Relaxed structures: Fm-3m Pd(111) on Pca21 ZrO2(110)

11 cells of Pd(111) on 2 of ZrO2(110), with [2-31] along [1-10]; the film is strained by +4.3% and −1.4% in the plane and −1.1% along its normal. The learned potential PET-MAD placed the film on the substrate, for up to three pairs of terminations. DFT then relaxed up to 6 Å on each side of the interface, with the rest of the substrate held and the rest of the film rigid, and the same atoms of each slab alone.

The interface (O80Pd66Zr40), relaxed in r2SCAN+rVV10:
186
Lattice="0 7.3101 0 -10.1708 0 0 0 0 43.2" pbc="T T F"
O -6.729 0.464 6.688
O -1.644 0.464 6.688
O -8.956 3.359 6.655
O -3.87 3.359 6.655
O -6.319 3.262 6.863
O -1.233 3.262 6.863
Zr -5.152 1.582 7.136
Zr -0.067 1.582 7.136
Zr -10.133 4.946 7.104
Zr -5.048 4.946 7.104
O -9.315 6.869 7.197
O -4.23 6.869 7.197
O -6.858 5.369 8.017
O -1.773 5.369 8.017
Zr -7.617 3.383 8.44
Zr -2.532 3.383 8.44
Zr -7.601 7.21 8.453
Zr -2.515 7.21 8.453
O -8.891 1.692 8.765
O -3.805 1.692 8.765
O -6.326 1.618 8.885
O -1.24 1.618 8.885
O -9.399 4.556 8.877
O -4.314 4.556 8.877
O -6.909 3.972 10.307
O -1.823 3.972 10.307
O -8.907 6.861 10.258
O -3.821 6.861 10.258
O -6.36 6.755 10.421
O -1.275 6.755 10.421
Zr -10.14 1.262 10.572
Zr -5.055 1.262 10.572
Zr -5.103 5.088 10.716
Zr -0.018 5.088 10.716
O -9.458 3.098 11.172
O -4.373 3.098 11.172
O -6.919 1.59 11.624
O -1.833 1.59 11.624
Zr -7.62 6.93 12.136
Zr -2.534 6.93 12.136
Zr -7.62 3.395 12.261
Zr -2.534 3.395 12.261
O -8.899 5.247 12.387
O -3.814 5.247 12.387
O -9.462 0.697 12.482
O -4.376 0.697 12.482
O -6.357 5.114 12.515
O -1.271 5.114 12.515
O -8.899 3.077 13.932
O -3.814 3.077 13.932
O -6.919 0.184 13.965
O -1.833 0.184 13.965
O -6.357 2.944 14.06
O -1.271 2.944 14.06
Zr -10.163 4.796 14.186
Zr -5.077 4.796 14.186
Zr -10.163 1.261 14.311
Zr -5.077 1.261 14.311
O -9.462 6.601 14.824
O -4.376 6.601 14.824
O -6.919 5.098 15.276
O -1.833 5.098 15.276
Zr -7.62 3.129 15.788
Zr -2.534 3.129 15.788
Zr -7.62 6.904 15.913
Zr -2.534 6.904 15.913
O -8.899 1.446 16.039
O -3.814 1.446 16.039
O -9.462 4.205 16.134
O -4.376 4.205 16.134
O -6.357 1.312 16.167
O -1.271 1.312 16.167
O -6.919 3.693 17.617
O -1.833 3.693 17.617
O -8.899 6.585 17.584
O -3.814 6.585 17.584
O -6.357 6.452 17.712
O -1.271 6.452 17.712
Zr -10.163 0.994 17.839
Zr -5.077 0.994 17.839
Zr -10.163 4.769 17.963
Zr -5.077 4.769 17.963
O -9.462 2.799 18.476
O -4.376 2.799 18.476
O -6.914 1.289 18.923
O -1.827 1.298 18.919
Zr -7.631 6.621 19.415
Zr -2.541 6.635 19.424
Zr -7.616 3.1 19.552
Zr -2.533 3.112 19.55
O -8.902 4.951 19.684
O -3.817 4.965 19.672
O -9.444 0.409 19.797
O -4.346 0.427 19.793
O -6.36 4.807 19.825
O -1.273 4.825 19.839
O -8.888 2.788 21.22
O -3.81 2.847 21.236
O -6.863 7.13 21.238
O -6.36 2.629 21.345
O -1.281 2.659 21.326
O -1.786 7.182 21.255
Zr -5.101 4.508 21.538
Zr -0.003 4.477 21.544
Zr -10.167 0.99 21.635
Zr -5.081 0.984 21.635
O -9.463 6.28 22.14
O -4.333 6.3 22.118
O -6.899 4.77 22.66
O -1.775 4.816 22.706
Zr -2.579 2.859 23.037
Zr -7.638 2.803 23.053
Zr -7.653 6.647 23.096
Zr -2.571 6.694 23.116
O -8.842 1.107 23.213
O -3.78 1.174 23.201
O -1.306 1.084 23.435
O -9.438 3.763 23.423
O -4.371 3.9 23.444
O -6.348 0.946 23.457
Pd -4.892 4.641 25.325
Pd -5.91 0.067 25.424
Pd -8.687 0.746 25.473
Pd -1.216 1.351 25.497
Pd -4.021 1.967 25.516
Pd -9.62 3.468 25.453
Pd -7.737 5.375 25.525
Pd -0.363 6.041 25.512
Pd -6.819 2.769 25.621
Pd -2.165 4.025 25.553
Pd -3.128 6.649 25.665
Pd -6.028 5.726 27.581
Pd -7.035 1.09 27.737
Pd -9.818 1.808 27.701
Pd -2.399 2.398 27.731
Pd -5.148 3.086 27.736
Pd -8.883 6.456 27.723
Pd -4.303 0.453 27.787
Pd -7.987 3.789 27.768
Pd -0.552 4.441 27.753
Pd -3.332 5.048 27.794
Pd -1.479 7.079 27.773
Pd -10.06 0.172 29.933
Pd -2.678 0.819 29.944
Pd -8.223 2.15 29.937
Pd -0.823 2.821 29.928
Pd -6.369 4.159 29.907
Pd -9.149 4.829 29.938
Pd -4.544 6.136 29.932
Pd -7.274 6.781 29.904
Pd -5.471 1.503 29.958
Pd -3.597 3.465 29.956
Pd -1.748 5.478 29.968
Pd -8.501 0.553 32.134
Pd -1.104 1.218 32.134
Pd -3.878 1.882 32.134
Pd -6.652 2.547 32.134
Pd -9.425 3.212 32.134
Pd -2.029 3.876 32.134
Pd -4.802 4.541 32.134
Pd -7.576 5.205 32.134
Pd -0.179 5.87 32.134
Pd -2.953 6.534 32.134
Pd -5.727 7.199 32.134
Pd -4.153 0.271 34.322
Pd -6.926 0.935 34.322
Pd -9.7 1.6 34.322
Pd -2.303 2.264 34.322
Pd -5.077 2.929 34.322
Pd -7.851 3.593 34.322
Pd -0.454 4.258 34.322
Pd -3.228 4.922 34.322
Pd -6.002 5.587 34.322
Pd -8.776 6.252 34.322
Pd -1.379 6.916 34.322
Pd -2.571 0.648 36.543
Pd -5.345 1.312 36.543
Pd -8.119 1.977 36.543
Pd -0.722 2.642 36.543
Pd -3.496 3.306 36.543
Pd -6.27 3.971 36.543
Pd -9.044 4.635 36.543
Pd -1.647 5.3 36.543
Pd -4.421 5.964 36.543
Pd -7.195 6.629 36.543
Pd -9.968 7.293 36.543

The strained slab of Fm-3m Pd(111) alone (Pd66), relaxed in r2SCAN+rVV10:
66
Lattice="0 7.3101 0 -10.1708 0 0 0 0 25.6" pbc="T T F"
Pd -5.811 0.068 7.29
Pd -8.586 0.733 7.292
Pd -1.186 1.395 7.292
Pd -3.963 2.062 7.292
Pd -6.737 2.726 7.291
Pd -9.51 3.392 7.293
Pd -2.114 4.053 7.294
Pd -4.888 4.721 7.293
Pd -7.66 5.385 7.293
Pd -0.264 6.049 7.293
Pd -3.036 6.713 7.29
Pd -4.24 0.437 9.513
Pd -7.012 1.103 9.512
Pd -9.787 1.766 9.514
Pd -2.39 2.431 9.514
Pd -5.163 3.096 9.513
Pd -7.938 3.76 9.513
Pd -0.541 4.425 9.514
Pd -3.316 5.09 9.514
Pd -6.09 5.755 9.514
Pd -8.862 6.419 9.514
Pd -1.466 7.084 9.513
Pd -10.066 0.15 11.707
Pd -2.668 0.816 11.706
Pd -5.442 1.48 11.705
Pd -8.217 2.144 11.705
Pd -0.819 2.809 11.707
Pd -3.593 3.474 11.706
Pd -6.366 4.136 11.706
Pd -9.139 4.802 11.706
Pd -1.745 5.467 11.706
Pd -4.518 6.132 11.706
Pd -7.291 6.797 11.706
Pd -8.495 0.534 13.901
Pd -1.098 1.199 13.901
Pd -3.872 1.863 13.901
Pd -6.646 2.528 13.901
Pd -9.42 3.192 13.901
Pd -2.023 3.857 13.901
Pd -4.797 4.521 13.901
Pd -7.571 5.186 13.901
Pd -0.174 5.851 13.901
Pd -2.947 6.515 13.901
Pd -5.721 7.18 13.901
Pd -4.147 0.251 16.089
Pd -6.921 0.916 16.089
Pd -9.695 1.58 16.089
Pd -2.298 2.245 16.089
Pd -5.072 2.909 16.089
Pd -7.845 3.574 16.089
Pd -0.449 4.239 16.089
Pd -3.222 4.903 16.089
Pd -5.996 5.568 16.089
Pd -8.77 6.232 16.089
Pd -1.373 6.897 16.089
Pd -2.566 0.629 18.31
Pd -5.34 1.293 18.31
Pd -8.114 1.958 18.31
Pd -0.717 2.622 18.31
Pd -3.49 3.287 18.31
Pd -6.264 3.951 18.31
Pd -9.038 4.616 18.31
Pd -1.641 5.28 18.31
Pd -4.415 5.945 18.31
Pd -7.189 6.61 18.31
Pd -9.963 7.274 18.31

The interface (O80Pd66Zr40), relaxed in r2SCAN+rVV10:
186
Lattice="0 7.3101 0 -10.1708 0 0 0 0 44.8" pbc="T T F"
O -7.349 5.507 7.094
O -2.263 5.507 7.094
Zr -7.817 3.627 7.861
Zr -2.732 3.627 7.861
O -6.318 1.583 7.964
O -1.233 1.583 7.964
O -8.8 1.667 7.982
O -3.714 1.667 7.982
Zr -7.548 7.285 8.025
Zr -2.463 7.285 8.025
O -9.598 4.38 8.124
O -4.513 4.38 8.124
O -8.927 6.842 9.481
O -3.842 6.842 9.481
Zr -10.154 1.344 9.599
Zr -5.069 1.344 9.599
O -7.006 4.057 9.564
O -1.921 4.057 9.564
O -6.351 6.774 9.657
O -1.265 6.774 9.657
Zr -10.163 5.056 9.92
Zr -5.078 5.056 9.92
O -9.506 3.089 10.443
O -4.421 3.089 10.443
O -6.958 1.618 10.808
O -1.873 1.618 10.808
Zr -7.651 6.98 11.396
Zr -2.566 6.98 11.396
Zr -7.636 3.383 11.525
Zr -2.551 3.383 11.525
O -8.896 5.254 11.633
O -3.811 5.254 11.633
O -9.47 0.701 11.703
O -4.384 0.701 11.703
O -6.359 5.104 11.749
O -1.274 5.104 11.749
O -6.919 0.184 13.198
O -1.833 0.184 13.198
O -8.899 3.077 13.165
O -3.814 3.077 13.165
O -6.357 2.944 13.293
O -1.271 2.944 13.293
Zr -10.163 4.796 13.419
Zr -5.077 4.796 13.419
Zr -10.163 1.261 13.544
Zr -5.077 1.261 13.544
O -9.462 6.601 14.056
O -4.376 6.601 14.056
O -6.919 5.098 14.508
O -1.833 5.098 14.508
Zr -7.62 3.129 15.021
Zr -2.534 3.129 15.021
Zr -7.62 6.904 15.145
Zr -2.534 6.904 15.145
O -8.899 1.446 15.272
O -3.814 1.446 15.272
O -6.357 1.312 15.4
O -1.271 1.312 15.4
O -9.462 4.205 15.367
O -4.376 4.205 15.367
O -6.919 3.693 16.85
O -1.833 3.693 16.85
O -8.899 6.585 16.817
O -3.814 6.585 16.817
O -6.357 6.452 16.945
O -1.271 6.452 16.945
Zr -10.163 0.994 17.071
Zr -5.077 0.994 17.071
Zr -10.163 4.769 17.196
Zr -5.077 4.769 17.196
O -9.462 2.799 17.708
O -4.376 2.799 17.708
O -6.919 1.297 18.16
O -1.833 1.297 18.16
Zr -7.62 6.637 18.673
Zr -2.534 6.637 18.673
Zr -7.62 3.102 18.798
Zr -2.534 3.102 18.798
O -8.899 4.954 18.924
O -3.814 4.954 18.924
O -9.462 0.403 19.019
O -4.376 0.403 19.019
O -6.357 4.821 19.052
O -1.271 4.821 19.052
O -8.9 2.771 20.439
O -3.803 2.783 20.469
O -6.906 7.188 20.497
O -1.864 7.205 20.524
O -6.345 2.636 20.593
O -1.279 2.674 20.613
Zr -10.154 4.493 20.697
Zr -5.081 4.493 20.697
Zr -5.078 0.952 20.839
Zr -0.019 0.967 20.817
O -9.489 6.305 21.337
O -4.388 6.286 21.4
O -6.912 4.791 21.796
O -1.764 4.841 21.901
Zr -7.614 2.837 22.342
Zr -2.542 2.869 22.387
O -8.896 1.138 22.537
Zr -7.642 6.569 22.479
Zr -2.555 6.617 22.539
O -3.817 1.137 22.6
O -9.451 3.879 22.618
O -4.398 3.862 22.635
O -6.377 1.012 22.718
O -1.29 1.074 22.73
O -6.95 3.391 24.134
O -8.981 6.253 24.055
Zr -10.106 0.618 24.224
O -1.976 3.55 24.19
O -6.403 6.186 24.18
O -3.882 6.23 24.183
Zr -5.102 0.555 24.266
Zr -5.246 4.447 24.345
Zr -0.178 4.507 24.3
O -1.319 6.349 24.299
O -9.694 2.539 24.89
O -4.539 2.388 25.05
Pd -3.099 1.44 26.61
Pd -7.728 2.799 26.6
Pd -2.211 4.04 26.59
Pd -4.037 6.091 26.562
Pd -1.3 6.7 26.558
Pd -8.687 0.1 26.722
Pd -0.346 2.067 26.708
Pd -6.869 5.472 26.663
Pd -5.995 0.745 26.811
Pd -5.002 3.426 26.814
Pd -9.581 4.77 26.819
Pd -1.556 1.032 28.793
Pd -2.462 5.678 28.845
Pd -4.302 0.381 28.894
Pd -8.91 1.749 28.907
Pd -3.369 3.028 28.933
Pd -0.65 3.687 28.933
Pd -7.968 4.388 28.937
Pd -5.217 5.054 28.86
Pd -9.902 6.384 28.928
Pd -6.187 2.378 28.981
Pd -7.119 7.01 28.987
Pd -10.153 0.678 31.082
Pd -7.373 1.325 31.145
Pd -4.582 1.979 31.118
Pd -1.814 2.635 31.109
Pd -9.208 3.33 31.102
Pd -6.414 4.012 31.125
Pd -3.653 4.653 31.098
Pd -0.904 5.313 31.113
Pd -8.315 5.978 31.133
Pd -5.498 6.642 31.108
Pd -2.724 7.303 31.073
Pd -8.565 0.274 33.306
Pd -5.791 0.939 33.306
Pd -3.017 1.603 33.306
Pd -0.243 2.268 33.306
Pd -7.64 2.932 33.306
Pd -4.866 3.597 33.306
Pd -2.092 4.261 33.306
Pd -9.489 4.926 33.306
Pd -6.716 5.59 33.306
Pd -3.942 6.255 33.306
Pd -1.168 6.92 33.306
Pd -4.216 0.557 35.494
Pd -1.443 1.222 35.494
Pd -8.84 1.886 35.494
Pd -6.066 2.551 35.494
Pd -3.292 3.215 35.494
Pd -0.518 3.88 35.494
Pd -7.915 4.544 35.494
Pd -5.141 5.209 35.494
Pd -2.367 5.873 35.494
Pd -9.764 6.538 35.494
Pd -6.99 7.202 35.494
Pd -2.635 0.18 37.715
Pd -10.032 0.844 37.715
Pd -7.258 1.509 37.715
Pd -4.485 2.173 37.715
Pd -1.711 2.838 37.715
Pd -9.108 3.502 37.715
Pd -6.334 4.167 37.715
Pd -3.56 4.831 37.715
Pd -0.786 5.496 37.715
Pd -8.183 6.161 37.715
Pd -5.409 6.825 37.715
